Relaxed structures from a DFT study of interstitial H near the interface of SiO2 on the polar faces of GaN

They can include metastable forms and reference structures, such as a clean host or a free molecule. Learned potentials proposed many of the starting structures, and made any amorphous part.

A periodic cell (Ga79H7N75O73Si33, net moment 1 μB), relaxed in r2SCAN:
267
Lattice="11.4786 0 0 -0.4415 11.4701 0 0.483 -0.349 25.1699" pbc="T T T"
N 8.497 7.243 0.493
N 4.626 11.144 0.641
N 9.412 4.232 0.683
N 6.267 4.927 0.736
N 3.227 5.763 0.739
N 0.156 6.574 0.679
N 5.463 8.068 0.715
N 1.932 0.47 0.766
N 1.043 3.506 0.816
N 2.39 8.846 0.85
N 10.758 9.615 0.82
N 7.757 10.393 0.835
N 10.345 1.229 0.877
N 7.234 1.97 0.883
N 4.144 2.739 0.967
Ga 11.157 4.799 1.329
Ga 8.039 5.475 1.271
Ga 10.278 7.79 1.28
Ga 7.249 8.582 1.346
Ga 6.802 0.163 1.406
Ga 3.75 0.906 1.388
Ga 9.014 2.481 1.435
Ga 2.8 4.015 1.448
Ga 5.018 6.244 1.389
Ga 1.9 7.041 1.399
Ga 4.182 9.392 1.379
Ga 1.055 10.134 1.386
Ga 0.603 1.732 1.469
Ga 5.911 3.226 1.522
Ga 9.486 10.932 1.496
N 3.7 0.911 3.342
N 11.176 4.762 3.289
N 8.084 5.527 3.251
N 5.009 6.286 3.323
N 1.915 7.052 3.333
N 10.28 7.808 3.252
N 7.226 8.566 3.288
N 4.148 9.35 3.319
N 1.043 10.112 3.319
N 6.784 0.155 3.351
N 0.616 1.705 3.386
N 8.985 2.47 3.377
N 5.895 3.219 3.431
N 2.794 4 3.372
N 9.446 10.878 3.41
Ga 1.933 0.413 4.003
Ga 10.32 1.202 4.028
Ga 7.223 1.935 4.022
Ga 4.112 2.705 4.019
Ga 1.021 3.503 3.996
Ga 9.406 4.272 3.964
Ga 6.342 5.024 3.995
Ga 3.249 5.783 3.994
Ga 0.132 6.543 3.954
Ga 8.535 7.288 3.959
Ga 5.461 8.065 3.976
Ga 2.374 8.844 3.975
Ga 10.763 9.574 3.979
Ga 7.665 10.346 3.992
Ga 4.583 11.121 4.011
N 1.914 0.404 5.937
N 7.199 1.936 5.948
N 1.014 3.48 5.923
N 9.396 4.263 5.909
N 6.328 5.019 5.933
N 3.255 5.777 5.921
N 0.142 6.536 5.903
N 8.527 7.292 5.91
N 5.456 8.06 5.92
N 2.37 8.846 5.915
N 10.767 9.574 5.916
N 7.659 10.34 5.934
N 4.57 11.114 5.947
N 10.311 1.183 5.965
N 4.1 2.709 5.958
Ga 1.929 7.055 6.538
Ga 6.78 0.147 6.595
Ga 3.674 0.909 6.588
Ga 0.614 1.692 6.59
Ga 8.964 2.471 6.551
Ga 5.881 3.235 6.575
Ga 2.768 4.008 6.576
Ga 11.166 4.745 6.557
Ga 8.076 5.522 6.611
Ga 5.01 6.286 6.61
Ga 10.288 7.807 6.567
Ga 7.21 8.563 6.604
Ga 4.137 9.325 6.599
Ga 1.038 10.096 6.606
Ga 9.436 10.839 6.566
N 6.781 0.142 8.532
N 3.659 0.901 8.521
N 0.62 1.677 8.539
N 8.941 2.461 8.473
N 5.861 3.238 8.513
N 2.731 4.016 8.506
N 11.155 4.722 8.492
N 1.946 7.053 8.453
N 10.278 7.803 8.508
N 4.146 9.314 8.537
N 9.454 10.822 8.505
N 8.049 5.511 8.568
N 5.005 6.282 8.553
N 7.21 8.562 8.552
N 1.037 10.095 8.565
Ga 10.282 1.18 9.04
Ga 0.181 6.531 9.028
Ga 7.178 1.949 9.142
Ga 4.063 2.729 9.072
Ga 1.924 0.395 9.244
Ga 0.993 3.468 9.207
Ga 9.387 4.224 9.156
Ga 3.233 5.781 9.199
Ga 8.522 7.289 9.217
Ga 2.378 8.806 9.195
Ga 10.768 9.55 9.224
Ga 7.689 10.345 9.179
Ga 4.557 11.104 9.168
Ga 6.272 4.999 9.265
Ga 5.455 8.047 9.269
N 10.245 1.184 10.918
N 3.987 2.761 10.948
N 0.231 6.518 10.893
N 7.143 1.958 11.082
N 9.366 4.202 11.095
N 3.239 5.764 11.117
N 2.391 8.796 11.103
N 7.749 10.365 11.118
N 4.548 11.14 11.097
N 0.911 3.434 11.224
N 8.529 7.26 11.188
N 5.498 8.036 11.23
N 10.794 9.49 11.245
N 1.933 0.398 11.302
N 6.218 4.958 11.277
Ga 11.116 4.845 11.629
Ga 6.783 0.149 11.676
Ga 3.773 1.022 11.707
Ga 0.454 1.575 11.701
Ga 8.925 2.409 11.691
Ga 5.728 3.117 11.707
Ga 10.36 7.607 11.672
Ga 9.54 10.898 11.695
Ga 2.734 4.005 11.8
Ga 8.02 5.449 11.781
Ga 1.917 7.021 11.795
Ga 7.258 8.604 11.863
Ga 4.133 9.342 11.892
Ga 1.117 10.003 11.914
Ga 4.916 6.299 11.989
O 10.637 6.027 13.096
O 10.923 0.286 13.222
O 4.901 2.03 13.172
H 2.736 3.946 13.324
H 1.705 6.883 13.303
O 6.695 -0.125 13.436
O 8.928 1.98 13.459
O 8.167 5.3 13.58
O 7.449 8.931 13.657
O 1.321 9.671 13.692
O 4.719 6.38 13.843
Si 9.793 0.896 14.274
Si 9.593 5.564 14.256
Si 7.075 10.336 14.368
Si 4.948 2.403 14.758
O 8.471 11.101 14.815
O 6.013 3.641 14.86
Si 2.308 9.47 14.928
O 3.467 10.627 14.872
O 10.106 4.231 14.994
O 3.04 8.036 15.075
Si 3.843 6.636 15.173
O 3.478 2.837 15.275
O 9.58 6.795 15.316
O 2.756 5.419 15.378
O 10.527 1.641 15.514
O 6.044 10.167 15.632
O 5.434 1.168 15.673
O 0.938 3.434 15.673
Si 4.704 11.049 15.828
Si 10.848 3.169 15.943
Si 2.46 3.922 15.899
O 7.262 5.858 16.039
Si 6.721 4.311 16.15
O 1.479 9.672 16.316
Si 8.435 6.937 16.428
O 4.661 6.705 16.633
O 8.127 8.524 16.63
O 7.877 3.317 16.683
O 10.405 9.978 16.822
O 5.576 4.361 17.309
O 4.186 10.803 17.347
Si 0.364 9.518 17.427
Si 8.924 9.687 17.43
O 10.316 3.333 17.494
O 2.625 3.889 17.495
O 7.964 10.968 17.65
Si 5.143 5.808 17.909
O 8.974 6.473 17.884
Si 8.774 3.198 18.032
O 0.24 7.981 17.989
O 0.833 10.497 18.69
Si 4.775 -0.07 18.813
O 8.504 1.808 18.805
O 6.454 6.335 18.769
Si 2.587 4.671 18.878
Si 7.9 0.326 18.955
O 3.887 1.261 19.043
O 1.265 5.622 19.003
O 3.931 5.588 18.977
O 9.317 9.243 18.958
O 6.303 0.312 19.115
O 8.297 4.332 19.101
Si 8.016 5.929 19.07
Si 0.797 7.143 19.257
O 2.208 7.933 19.572
O 3.776 10.188 19.794
O 2.531 3.475 19.968
Si 0.638 11.083 20.177
Si 3.105 1.999 20.26
Si 9.304 10.097 20.333
O 8.025 11.069 20.305
O 8.526 6.593 20.45
Si 2.832 9.102 20.435
O 1.842 0.969 20.541
O 11.18 7.15 20.486
O 10.575 11.101 20.562
O 1.385 9.858 21.132
Si 9.726 7.341 21.228
O 9.418 8.924 21.419
O 4.127 2.201 21.485
O 3.179 8.56 21.918
O 5.293 0.043 22.405
Si 1.81 9.034 22.671
Si 4.886 1.552 22.756
O 9.659 6.777 22.769
O 0.894 7.887 23.253
O 5.694 9.001 23.381
O 6.117 2.322 23.473
O 4.882 4.519 23.531
O 11.089 4.701 23.547
O 2.32 5.279 23.506
O 1.121 1.04 23.614
O 9.87 2.306 23.568
O 8.391 4.478 23.629
O 6.971 6.601 23.66
O 2.097 10.249 23.67
O 7.795 -0.23 23.793
O 8.324 8.656 23.81
Ga 5.6 10.725 23.834
O 9.919 10.671 23.78
O 3.67 1.289 23.873
Ga 0.742 6.078 23.888
O 4.287 7 23.888
Si 8.543 7.066 23.922
Si 9.83 3.838 24.033
Ga 6.606 4.089 23.954
Ga 10.859 0.916 24.09
Si 3.769 5.48 24.115
Si 5.754 7.626 24.119
Si 2.414 0.334 24.192
Si 8.458 10.188 24.236
H 7.684 1.588 25.028
H 1.551 3.131 24.962
H 2.913 8.465 25.005
H 11.182 9.365 24.973
H 4.667 2.41 25.121

A periodic cell (Ga79H7N75O73Si33, charge +1), relaxed in HSE06:
267
Lattice="11.4786 0 0 -0.4415 11.4701 0 0.483 -0.349 25.1699" pbc="T T T"
N 8.507 7.263 0.514
N 9.424 4.253 0.708
N 0.17 6.595 0.701
N 5.473 8.087 0.744
N 4.637 11.16 0.668
N 1.942 0.483 0.791
N 1.054 3.526 0.841
N 6.275 4.944 0.76
N 3.24 5.782 0.763
N 10.768 9.634 0.848
N 10.353 1.249 0.901
N 7.243 1.988 0.911
N 2.401 8.866 0.879
N 7.766 10.409 0.866
N 4.152 2.755 0.988
Ga 11.169 4.821 1.341
Ga 8.047 5.494 1.28
Ga 10.289 7.808 1.295
Ga 6.811 0.18 1.422
Ga 3.759 0.922 1.403
Ga 9.023 2.501 1.45
Ga 5.029 6.263 1.405
Ga 1.912 7.06 1.417
Ga 7.259 8.599 1.361
Ga 4.193 9.411 1.399
Ga 1.064 10.151 1.407
Ga 0.613 1.75 1.482
Ga 5.919 3.244 1.538
Ga 2.811 4.034 1.462
Ga 9.496 10.953 1.512
N 11.185 4.783 3.307
N 8.093 5.547 3.267
N 5.018 6.307 3.344
N 10.289 7.827 3.272
N 7.234 8.585 3.309
N 4.156 9.37 3.344
N 1.052 10.131 3.344
N 6.792 0.174 3.374
N 3.709 0.93 3.364
N 0.625 1.724 3.404
N 8.993 2.49 3.396
N 5.903 3.239 3.45
N 2.803 4.021 3.39
N 1.924 7.073 3.356
N 9.455 10.898 3.43
Ga 1.941 0.434 4.011
Ga 10.329 1.222 4.035
Ga 7.232 1.956 4.028
Ga 4.12 2.725 4.026
Ga 1.029 3.524 4.002
Ga 9.415 4.293 3.969
Ga 6.351 5.043 4
Ga 3.258 5.803 4.003
Ga 0.141 6.563 3.961
Ga 8.544 7.306 3.966
Ga 5.47 8.085 3.988
Ga 2.384 8.864 3.989
Ga 10.771 9.593 3.988
Ga 7.675 10.365 3.999
Ga 4.591 11.141 4.023
N 1.021 3.501 5.934
N 9.403 4.285 5.92
N 6.336 5.04 5.944
N 3.262 5.798 5.936
N 0.149 6.557 5.918
N 8.536 7.313 5.923
N 5.462 8.082 5.943
N 2.378 8.867 5.939
N 10.773 9.594 5.931
N 7.667 10.361 5.948
N 1.921 0.425 5.951
N 10.319 1.204 5.979
N 7.207 1.957 5.96
N 4.107 2.732 5.971
N 4.577 11.134 5.97
Ga 1.933 7.073 6.538
Ga 6.792 0.171 6.591
Ga 3.678 0.935 6.584
Ga 0.62 1.716 6.59
Ga 8.972 2.493 6.55
Ga 5.889 3.255 6.573
Ga 2.774 4.029 6.575
Ga 11.173 4.765 6.557
Ga 8.084 5.542 6.61
Ga 5.018 6.303 6.606
Ga 10.296 7.827 6.569
Ga 7.223 8.584 6.601
Ga 4.144 9.346 6.606
Ga 1.042 10.12 6.606
Ga 9.444 10.862 6.567
N 6.792 0.167 8.539
N 3.662 0.93 8.527
N 0.629 1.7 8.545
N 8.947 2.483 8.477
N 5.868 3.259 8.517
N 2.735 4.042 8.51
N 11.161 4.743 8.497
N 1.948 7.074 8.464
N 10.285 7.825 8.515
N 9.458 10.843 8.512
N 8.055 5.532 8.572
N 5.012 6.298 8.56
N 7.222 8.583 8.561
N 4.15 9.34 8.575
N 1.038 10.12 8.576
Ga 10.29 1.203 9.033
Ga 0.179 6.547 9.027
Ga 7.189 1.976 9.137
Ga 4.069 2.76 9.064
Ga 4.57 11.161 9.13
Ga 1.927 0.422 9.244
Ga 0.997 3.492 9.204
Ga 9.393 4.246 9.151
Ga 3.237 5.8 9.196
Ga 8.535 7.305 9.213
Ga 5.483 8.049 9.229
Ga 2.355 8.824 9.168
Ga 10.766 9.571 9.223
Ga 7.698 10.369 9.181
Ga 6.285 5.014 9.26
N 10.253 1.21 10.911
N 3.995 2.788 10.941
N 0.233 6.545 10.895
N 7.14 1.977 11.082
N 9.369 4.223 11.091
N 3.243 5.793 11.116
N 2.391 8.827 11.12
N 7.757 10.39 11.125
N 4.548 11.177 11.1
N 0.913 3.46 11.224
N 8.526 7.282 11.185
N 5.494 8.069 11.249
N 10.798 9.508 11.248
N 1.941 0.424 11.31
N 6.222 4.986 11.276
Ga 4.15 9.373 11.481
Ga 11.114 4.868 11.627
Ga 6.81 0.181 11.695
Ga 3.763 1.071 11.721
Ga 0.456 1.606 11.694
Ga 8.932 2.432 11.678
Ga 5.731 3.143 11.7
Ga 10.357 7.623 11.68
Ga 9.551 10.928 11.686
Ga 2.734 4.026 11.79
Ga 8.029 5.469 11.783
Ga 1.909 7.021 11.8
Ga 7.287 8.632 11.872
Ga 1.093 10.047 11.933
Ga 4.912 6.293 12.001
O 10.621 6.059 13.085
O 10.929 0.312 13.205
O 4.893 2.04 13.16
H 2.762 3.96 13.318
H 1.696 6.918 13.312
O 8.9 1.958 13.43
O 6.177 11.244 13.417
O 8.173 5.31 13.575
O 7.436 8.907 13.669
O 1.358 9.677 13.686
O 4.707 6.417 13.836
Si 9.786 0.902 14.254
Si 9.594 5.57 14.256
Si 7.066 10.314 14.373
Si 4.933 2.405 14.755
O 3.514 10.559 14.83
O 8.459 11.1 14.757
O 5.996 3.64 14.862
Si 2.307 9.457 14.946
O 10.126 4.226 14.951
O 3.016 8.014 15.06
Si 3.832 6.625 15.178
O 3.462 2.827 15.266
O 9.581 6.777 15.334
O 2.757 5.4 15.353
O 10.511 1.646 15.491
O 5.419 1.154 15.636
O 0.932 3.421 15.671
O 6.062 10.173 15.655
Si 4.708 11.039 15.821
Si 10.84 3.169 15.93
Si 2.449 3.914 15.9
O 7.255 5.855 16.034
Si 6.709 4.312 16.152
O 1.486 9.678 16.323
Si 8.429 6.924 16.439
O 4.646 6.695 16.629
O 8.139 8.514 16.634
O 7.867 3.319 16.673
O 10.421 9.95 16.818
O 5.566 4.361 17.305
O 4.157 10.822 17.326
Si 0.374 9.507 17.442
Si 8.944 9.669 17.437
O 10.298 3.334 17.47
O 2.614 3.903 17.489
O 8 10.961 17.638
Si 5.135 5.804 17.912
O 8.958 6.458 17.892
Si 8.761 3.193 18.023
O 0.269 7.972 18
O 0.835 10.491 18.695
Si 4.78 -0.091 18.808
O 8.493 1.8 18.782
O 6.445 6.326 18.768
Si 7.912 0.312 18.936
Si 2.583 4.667 18.884
O 1.262 5.613 19.025
O 3.924 5.586 18.974
O 9.336 9.237 18.96
O 6.317 0.265 19.077
O 3.911 1.242 19.076
O 8.284 4.318 19.095
Si 8.004 5.914 19.078
Si 0.795 7.133 19.281
O 2.203 7.913 19.617
O 3.789 10.152 19.768
O 2.544 3.462 19.959
Si 0.644 11.079 20.181
Si 3.11 1.99 20.272
Si 9.308 10.089 20.334
O 8.04 11.071 20.288
Si 2.842 9.095 20.448
O 1.838 0.97 20.534
O 8.516 6.572 20.455
O 11.161 7.145 20.489
O 10.586 11.077 20.575
O 1.407 9.867 21.137
Si 9.708 7.334 21.231
O 9.388 8.914 21.414
O 4.108 2.201 21.512
O 3.194 8.585 21.937
O 5.314 0.068 22.427
Si 1.821 9.052 22.681
Si 4.888 1.569 22.776
O 9.644 6.789 22.776
O 0.911 7.902 23.259
O 5.71 9.021 23.414
O 6.106 2.352 23.492
O 4.903 4.564 23.548
O 2.338 5.299 23.535
O 9.885 2.335 23.596
O 11.094 4.735 23.579
O 1.133 1.068 23.656
O 8.4 4.501 23.666
O 6.979 6.625 23.69
O 2.085 10.266 23.684
O 7.807 -0.211 23.839
O 8.337 8.676 23.841
O 9.926 10.692 23.822
O 3.687 1.288 23.903
Ga 0.762 6.101 23.904
O 4.295 7.031 23.926
Si 8.548 7.085 23.942
Ga 5.615 10.744 23.852
Ga 6.615 4.11 23.97
Ga 10.868 0.939 24.109
Si 9.841 3.864 24.057
Si 3.785 5.508 24.138
Si 5.765 7.647 24.147
Si 2.422 0.347 24.215
Si 8.468 10.205 24.269
H 1.562 3.148 24.989
H 2.923 8.486 25.036
H 11.191 9.389 25.004
H 7.694 1.602 25.057
H 4.677 2.419 25.143

A periodic cell (Ga79H7N75O73Si33, net moment 1 μB), relaxed in HSE06:
267
Lattice="11.4786 0 0 -0.4415 11.4701 0 0.483 -0.349 25.1699" pbc="T T T"
N 8.504 7.206 0.508
N 9.409 4.183 0.72
N 0.165 6.502 0.731
N 4.626 11.088 0.676
N 1.921 0.399 0.818
N 6.27 4.871 0.769
N 3.243 5.711 0.791
N 5.463 8.008 0.75
N 10.341 1.182 0.925
N 7.229 1.921 0.923
N 1.045 3.454 0.87
N 10.765 9.562 0.861
N 7.754 10.345 0.88
N 4.14 2.686 0.995
N 2.401 8.788 0.981
Ga 8.038 5.433 1.273
Ga 10.291 7.734 1.289
Ga 6.794 0.113 1.423
Ga 3.739 0.848 1.388
Ga 11.156 4.742 1.36
Ga 5.027 6.192 1.415
Ga 1.902 6.979 1.443
Ga 7.251 8.533 1.357
Ga 4.192 9.342 1.415
Ga 1.056 10.079 1.442
Ga 0.606 1.675 1.49
Ga 9.01 2.432 1.457
Ga 5.905 3.175 1.547
Ga 2.8 3.962 1.476
Ga 9.49 10.882 1.514
N 11.173 4.717 3.328
N 8.085 5.49 3.271
N 10.284 7.766 3.279
N 7.228 8.524 3.312
N 6.783 0.116 3.382
N 3.7 0.869 3.368
N 0.616 1.663 3.421
N 8.982 2.431 3.408
N 2.796 3.957 3.406
N 5.013 6.246 3.358
N 1.916 7.001 3.387
N 4.16 9.31 3.369
N 1.039 10.071 3.381
N 9.446 10.835 3.439
N 5.894 3.179 3.461
Ga 1.934 0.376 4.021
Ga 10.32 1.162 4.037
Ga 7.223 1.895 4.033
Ga 4.111 2.66 4.03
Ga 1.02 3.461 4.01
Ga 9.403 4.234 3.974
Ga 6.346 4.984 4.003
Ga 3.254 5.739 4.014
Ga 0.13 6.5 3.97
Ga 8.538 7.249 3.965
Ga 5.467 8.025 3.996
Ga 2.38 8.801 3.99
Ga 10.759 9.531 3.998
Ga 7.665 10.307 3.998
Ga 4.583 11.085 4.028
N 1.014 3.451 5.944
N 9.394 4.235 5.928
N 6.33 4.989 5.95
N 3.258 5.744 5.949
N 0.139 6.506 5.929
N 8.528 7.263 5.927
N 2.373 8.816 5.947
N 10.763 9.543 5.943
N 1.914 0.376 5.964
N 10.31 1.154 5.985
N 7.199 1.906 5.968
N 4.099 2.68 5.979
N 5.458 8.03 5.954
N 7.658 10.311 5.953
N 4.57 11.086 5.979
Ga 1.927 7.022 6.537
Ga 6.784 0.121 6.596
Ga 3.671 0.885 6.59
Ga 0.611 1.666 6.594
Ga 8.964 2.444 6.552
Ga 5.881 3.205 6.574
Ga 2.767 3.977 6.581
Ga 11.165 4.715 6.561
Ga 8.077 5.495 6.612
Ga 5.013 6.252 6.612
Ga 10.287 7.778 6.574
Ga 7.217 8.535 6.604
Ga 4.138 9.297 6.605
Ga 1.035 10.07 6.607
Ga 9.434 10.813 6.569
N 6.784 0.128 8.546
N 3.656 0.891 8.533
N 0.619 1.66 8.547
N 8.939 2.445 8.479
N 5.86 3.219 8.52
N 2.727 3.998 8.517
N 11.155 4.701 8.501
N 1.942 7.031 8.462
N 10.277 7.785 8.521
N 9.45 10.803 8.515
N 8.048 5.496 8.575
N 5.006 6.258 8.566
N 7.217 8.545 8.563
N 4.146 9.302 8.577
N 1.03 10.08 8.58
Ga 10.282 1.164 9.033
Ga 0.173 6.507 9.025
Ga 7.181 1.94 9.139
Ga 4.063 2.72 9.07
Ga 9.387 4.209 9.149
Ga 4.562 11.122 9.136
Ga 1.919 0.386 9.245
Ga 0.989 3.449 9.212
Ga 3.229 5.759 9.196
Ga 8.528 7.269 9.219
Ga 5.478 8.013 9.228
Ga 2.35 8.782 9.159
Ga 10.758 9.533 9.224
Ga 7.692 10.33 9.184
Ga 6.28 4.974 9.26
N 10.241 1.179 10.909
N 3.99 2.756 10.947
N 0.231 6.514 10.889
N 7.134 1.953 11.082
N 9.365 4.2 11.087
N 3.236 5.758 11.116
N 2.387 8.791 11.106
N 7.752 10.362 11.126
N 4.54 11.146 11.11
N 0.902 3.424 11.232
N 8.519 7.26 11.19
N 5.493 8.044 11.243
N 1.935 0.401 11.298
N 6.221 4.953 11.271
N 10.791 9.48 11.253
Ga 4.141 9.338 11.48
Ga 11.109 4.841 11.626
Ga 6.806 0.156 11.688
Ga 3.755 1.044 11.729
Ga 0.441 1.569 11.715
Ga 8.927 2.409 11.673
Ga 5.725 3.116 11.714
Ga 10.355 7.592 11.685
Ga 9.546 10.903 11.691
Ga 2.725 3.993 11.798
Ga 8.025 5.443 11.782
Ga 1.904 6.992 11.798
Ga 7.28 8.611 11.884
Ga 1.096 10.024 11.905
Ga 4.914 6.265 11.98
O 10.619 6.054 13.072
O 10.949 0.329 13.198
O 4.883 2.061 13.181
H 2.743 3.932 13.327
H 1.686 6.907 13.31
O 8.93 1.987 13.433
O 6.19 11.282 13.419
O 8.179 5.302 13.571
O 1.408 9.71 13.647
O 7.417 8.929 13.673
O 4.739 6.408 13.802
Si 9.808 0.925 14.257
Si 9.595 5.585 14.255
Si 7.064 10.343 14.379
O 8.473 11.121 14.734
Si 4.944 2.439 14.777
O 3.526 10.613 14.848
O 6.023 3.66 14.868
Si 2.337 9.489 14.922
O 10.145 4.255 14.96
O 3.08 8.059 14.981
Si 3.877 6.664 15.143
O 3.488 2.885 15.31
O 2.789 5.453 15.343
O 9.584 6.823 15.295
O 10.547 1.678 15.479
O 5.44 1.191 15.649
O 0.962 3.469 15.684
O 6.066 10.214 15.662
Si 10.871 3.201 15.936
Si 2.473 3.982 15.93
Si 4.713 11.081 15.858
O 7.304 5.858 16.022
Si 6.734 4.329 16.163
O 1.47 9.663 16.258
Si 8.455 6.949 16.431
O 4.73 6.768 16.557
O 8.103 8.52 16.641
O 7.877 3.327 16.696
O 10.372 9.915 16.706
O 5.582 4.43 17.302
Si 0.343 9.601 17.38
Si 8.933 9.685 17.417
O 4.163 10.882 17.355
O 10.324 3.368 17.467
O 2.619 4.026 17.517
O 8.01 10.995 17.618
Si 5.201 5.909 17.868
O 9.032 6.474 17.862
Si 8.793 3.221 18.036
O 0.292 8.108 18.045
O 0.704 10.779 18.45
O 6.524 6.402 18.709
O 8.562 1.827 18.794
Si 4.813 -0.062 18.858
Si 7.939 0.348 18.928
Si 2.658 4.836 18.894
O 3.981 5.778 18.914
O 9.351 9.271 18.933
O 6.347 0.382 19.039
O 3.916 1.258 19.139
O 8.319 4.362 19.092
O 1.339 5.771 19.052
Si 8.067 5.966 19.059
Si 0.843 7.289 19.334
O 2.178 8.109 19.723
O 3.96 10.142 19.791
Si 1.071 -0.14 19.975
O 2.775 3.669 19.993
O 1.603 1.365 20.232
Si 3.066 2.101 20.241
Si 9.348 10.139 20.305
O 8.037 11.076 20.27
O 8.544 6.634 20.437
O 11.166 7.197 20.494
Si 2.777 9.355 20.541
O 10.587 11.164 20.471
O 1.571 10.377 20.868
Si 9.733 7.392 21.234
O 9.41 8.973 21.408
O 3.953 2.114 21.591
O 3.178 8.731 21.969
O 5.322 -0.006 22.385
Si 4.831 1.464 22.775
O 9.636 6.782 22.762
O 0.94 7.68 23.247
Si 2.216 8.668 23.26
O 5.668 8.945 23.448
O 6.067 2.239 23.492
O 9.837 2.244 23.627
O 4.897 4.429 23.586
O 11.058 4.647 23.58
O 2.337 5.109 23.609
O 8.376 4.406 23.664
O 6.99 6.564 23.692
O 1.802 10.205 23.662
O 1.14 1.139 23.754
O 8.307 8.637 23.844
Ga 5.594 10.681 23.832
O 7.782 -0.265 23.861
Ga 0.768 5.966 23.917
O 4.321 6.885 23.887
Si 8.548 7.053 23.931
O 9.915 10.643 23.855
O 3.704 1.096 23.951
Ga 6.608 3.985 23.972
Ga 10.874 0.882 24.119
Si 9.815 3.779 24.065
Si 5.759 7.559 24.149
Si 2.364 0.241 24.221
Si 3.786 5.382 24.166
Si 8.454 10.16 24.28
H 1.553 3.061 25.018
H 11.216 9.329 25.015
H 7.684 1.528 25.069
H 4.669 2.353 25.149
H 2.899 8.409 25.087
